Relaxed structures from a DFT study of the aqueous equilibrium [Ti(OH)4(H2O)2] + C3H6O3 ⇌ [Ti(C3H4O3)(OH)2(H2O)2] + 2 H2O; ligand, in any protonation state: L-lactate

They can include metastable forms and fragments. Learned potentials proposed many of the starting structures.

A dissolved species (3 C, 10 H, 7 O and 1 Ti atoms, singlet), relaxed in B3LYP-D4 in a continuum of water:
21
pbc="F F F"
Ti 0.225 -0.995 -0.662
O -1.357 -0.263 -0.1
C -1.572 1.131 -0.014
C -2.022 1.543 1.385
C -0.268 1.828 -0.438
O 0.684 1 -0.741
O -0.165 3.055 -0.481
H -2.345 1.422 -0.75
H -1.252 1.29 2.13
H -2.21 2.626 1.419
H -2.955 1.02 1.644
O -0.19 -1.265 -2.435
O 0.138 -2.73 -0.039
O 2.321 -1.128 -1.239
O 1.163 -0.637 1.343
H 0.438 -1.717 -3.021
H 0.281 -3.026 0.873
H 2.81 -0.288 -1.233
H 2.864 -1.755 -0.733
H 1.77 -1.314 1.684
H 1.642 0.205 1.406

A dissolved species (3 C, 8 H, 6 O and 1 Ti atoms, singlet), relaxed in B3LYP-D4 in a continuum of water:
18
pbc="F F F"
Ti 1.327 -0.209 -0.442
O -0.494 -0.492 -0.308
C -1.417 0.564 -0.101
C -2.19 0.39 1.201
C -0.607 1.87 -0.12
O 0.677 1.66 -0.267
O -1.115 2.98 -0.006
H -2.121 0.602 -0.951
H -2.91 1.213 1.327
H -2.745 -0.559 1.18
H -1.502 0.383 2.061
O 2.411 -0.249 1.01
O 2.301 0.013 -1.957
O 1.332 -2.347 -0.754
H 2.107 -0.27 1.933
H 1.947 0.111 -2.857
H 0.801 -2.878 -0.136
H 2.2 -2.782 -0.811

A dissolved species (3 C, 8 H, 6 O and 1 Ti atoms, singlet), relaxed in B3LYP-D4 in a continuum of water:
18
pbc="F F F"
Ti 0.713 -1.593 -0.057
O 0.212 0.347 -0.934
C -0.022 1.45 -0.044
C -1.507 1.748 0.116
C 0.619 1.031 1.276
O 0.956 -0.228 1.344
O 0.773 1.829 2.193
H 0.515 2.332 -0.425
H -1.94 2.004 -0.863
H -1.642 2.605 0.791
H -2.038 0.876 0.528
O 1.817 -1.828 -1.482
O 1.308 -2.911 1.036
O -0.996 -2.14 -0.386
H -0.307 0.42 -1.752
H 1.776 -1.294 -2.292
H 1.302 -2.962 2.004
H -1.538 -1.687 -1.054

A dissolved species (3 C, 10 H, 7 O and 1 Ti atoms, singlet), relaxed in B3LYP-D4 in a continuum of water:
21
pbc="F F F"
Ti 1.023 -1.192 0.623
O -0.126 0.891 -0.009
C -1.484 0.664 -0.399
C -1.655 0.686 -1.915
C -1.908 -0.69 0.181
O -0.966 -1.469 0.609
O -3.103 -0.994 0.199
H -2.127 1.433 0.063
H -1.332 1.662 -2.309
H -1.055 -0.107 -2.388
H -2.712 0.54 -2.178
O 1.572 -2.557 1.37
O 1.37 -1.537 -1.184
O 2.764 0.091 0.634
O 0.683 -0.093 2.505
H 0.28 1.569 -0.571
H 1.094 -0.857 -1.82
H 2.78 0.87 1.215
H 3.085 0.387 -0.234
H 0.466 0.849 2.4
H 1.351 -0.148 3.208

A dissolved species with 12 outer waters (3 C, 34 H, 19 O and 1 Ti atoms, singlet), relaxed in B3LYP-D4 in a continuum of water:
57
pbc="F F F"
Ti -1.282 -0.516 0.547
O -2.824 0.396 0.984
C -2.916 1.799 1.055
C -3.361 2.27 2.438
C -1.546 2.367 0.675
O -0.644 1.469 0.481
O -1.35 3.59 0.571
H -3.635 2.158 0.294
H -2.634 1.959 3.203
H -3.453 3.365 2.457
H -4.342 1.834 2.678
O -1.577 -0.688 -1.264
O -1.71 -2.281 0.991
O 0.788 -0.813 0.186
O -0.559 -0.422 2.567
H -1.076 -1.335 -1.813
H -1.649 -2.62 1.897
H 1.134 -0.59 -0.717
H 1.117 -1.736 0.384
H 0.021 -1.175 2.86
H -0.147 0.422 2.896
O 0.893 -2.589 3.233
H 1.209 -2.922 2.359
H 1.695 -2.424 3.751
O 1.912 2.304 -0.169
H 1.053 1.873 0.051
H 2.523 1.581 -0.373
O 1.105 3.949 1.954
H 0.246 4.003 1.485
H 1.666 3.473 1.307
O 0.181 3.73 -1.874
H 0.981 3.341 -1.461
H -0.41 3.848 -1.103
O -0.097 -2.356 -2.995
H 0.707 -1.825 -2.813
H -0.502 -1.898 -3.768
O 1.561 -3.317 0.675
H 0.875 -3.751 0.11
H 2.441 -3.548 0.295
O 0.465 1.835 3.619
H 1.253 1.656 4.154
H 0.717 2.594 3.035
O -1.147 -0.631 -4.922
H -0.622 -0.544 -5.733
H -0.918 0.159 -4.385
O -0.492 1.25 -2.948
H -0.351 2.164 -2.602
H -0.979 0.756 -2.25
O 1.661 -0.297 -2.313
H 1.006 0.373 -2.635
H 2.542 0.06 -2.497
O -0.622 -4.085 -0.807
H -0.503 -3.553 -1.621
H -1.113 -3.486 -0.196
O 4.04 -3.927 -0.365
H 4.664 -3.193 -0.243
H 4.003 -4.053 -1.327

A dissolved species with 12 outer waters (3 C, 34 H, 19 O and 1 Ti atoms, singlet), relaxed in B3LYP-D4 in a continuum of water:
57
pbc="F F F"
Ti -1.036 -0.23 -0.566
O -2.744 0.475 -0.414
C -2.994 1.867 -0.472
C -3.871 2.347 0.679
C -1.628 2.568 -0.495
O -0.63 1.755 -0.437
O -1.511 3.797 -0.584
H -3.487 2.102 -1.434
H -3.389 2.141 1.646
H -4.044 3.429 0.59
H -4.844 1.836 0.65
O -1.021 -0.331 -2.43
O -1.238 -2.025 -0.166
O 1.089 -0.338 -0.628
O -0.658 -0.041 1.597
H -0.422 -0.97 -2.848
H -0.946 -2.441 0.67
H 1.578 0.529 -0.605
H 1.541 -0.924 0.048
H -0.339 -0.894 1.987
H 0.029 0.65 1.817
O 1.197 1.822 2.122
H 1.856 1.505 2.758
H 1.692 1.94 1.278
O -0.466 -3.648 -2.249
H -0.786 -3.115 -1.481
H -0.334 -4.542 -1.898
O 4.187 0.044 1.906
H 4.244 0.199 2.862
H 3.813 0.865 1.547
O 3.506 -3.529 -0.843
H 2.991 -3.097 -1.573
H 4.437 -3.382 -1.066
O -0.136 1.996 -3.69
H -0.45 1.183 -3.227
H 0.379 1.672 -4.444
O 2.435 -1.893 1.06
H 3.1 -1.263 1.426
H 2.919 -2.504 0.449
O 2.379 2.013 -0.391
H 3.331 2.066 -0.563
H 1.949 2.708 -0.962
O -2.828 0.04 3.394
H -2.541 -0.564 4.095
H -2.061 0.091 2.781
O 1.887 -2.242 -2.636
H 1.074 -2.799 -2.563
H 1.688 -1.478 -2.058
O 0.119 -2.533 2.24
H 1.058 -2.436 1.938
H 0.139 -2.937 3.119
O -4.385 -1.075 1.299
H -3.948 -0.771 2.123
H -3.891 -0.586 0.609
O 1.05 3.798 -1.949
H 0.261 3.981 -1.397
H 0.698 3.168 -2.624
